Relaxed crystal structures

NaRhGe (P4/nmm), relaxed in r2SCAN:
{"group": "P4/nmm", "origin": 2, "cell": {"a": 4.122, "c": 6.879}, "sites": [["Rh", "2a", 0.75, 0.25, 0], ["Ge", "2c", 0.25, 0.25, 0.1911], ["Na", "2c", 0.25, 0.25, 0.6575]]}

NaPdIn (P4/nmm), relaxed in r2SCAN:
{"group": "P4/nmm", "origin": 2, "cell": {"a": 4.337, "c": 7.408}, "sites": [["Pd", "2a", 0.75, 0.25, 0], ["In", "2c", 0.25, 0.25, 0.2145], ["Na", "2c", 0.25, 0.25, 0.6681]]}

NaPdIn (Cmcm), relaxed in r2SCAN:
{"group": "Cmcm", "cell": {"a": 3.183, "b": 21.236, "c": 4.414}, "sites": [["Pd", "4c", 0, 0.054, 0.25], ["In", "4c", 0, 0.4402, 0.25], ["Na", "4c", 0, 0.677, 0.25]]}

Na2Rh2GaAs (P4mm), relaxed in r2SCAN:
{"group": "P4mm", "cell": {"a": 4.127, "c": 6.871}, "sites": [["Rh", "2c", 0.5, 0, 0], ["As", "1a", 0, 0, 0.1852], ["Ga", "1b", 0.5, 0.5, 0.8005], ["Na", "1b", 0.5, 0.5, 0.3315], ["Na", "1a", 0, 0, 0.651]]}

NaRhGe (Pnma), relaxed in r2SCAN:
{"group": "Pnma", "cell": {"a": 7.512, "b": 4.167, "c": 6.672}, "sites": [["Na", "4c", -0.0091, 0.25, 0.6528], ["Rh", "4c", 0.1352, 0.25, 0.0693], ["Ge", "4c", 0.3122, 0.25, 0.3796]]}

NaRhGe (I4/mmm), relaxed in r2SCAN:
{"group": "I4/mmm", "cell": {"a": 4.131, "c": 13.687}, "sites": [["Rh", "4c", 0, 0.5, 0], ["Ge", "4e", 0, 0, 0.1011], ["Na", "4e", 0, 0, 0.3344]]}
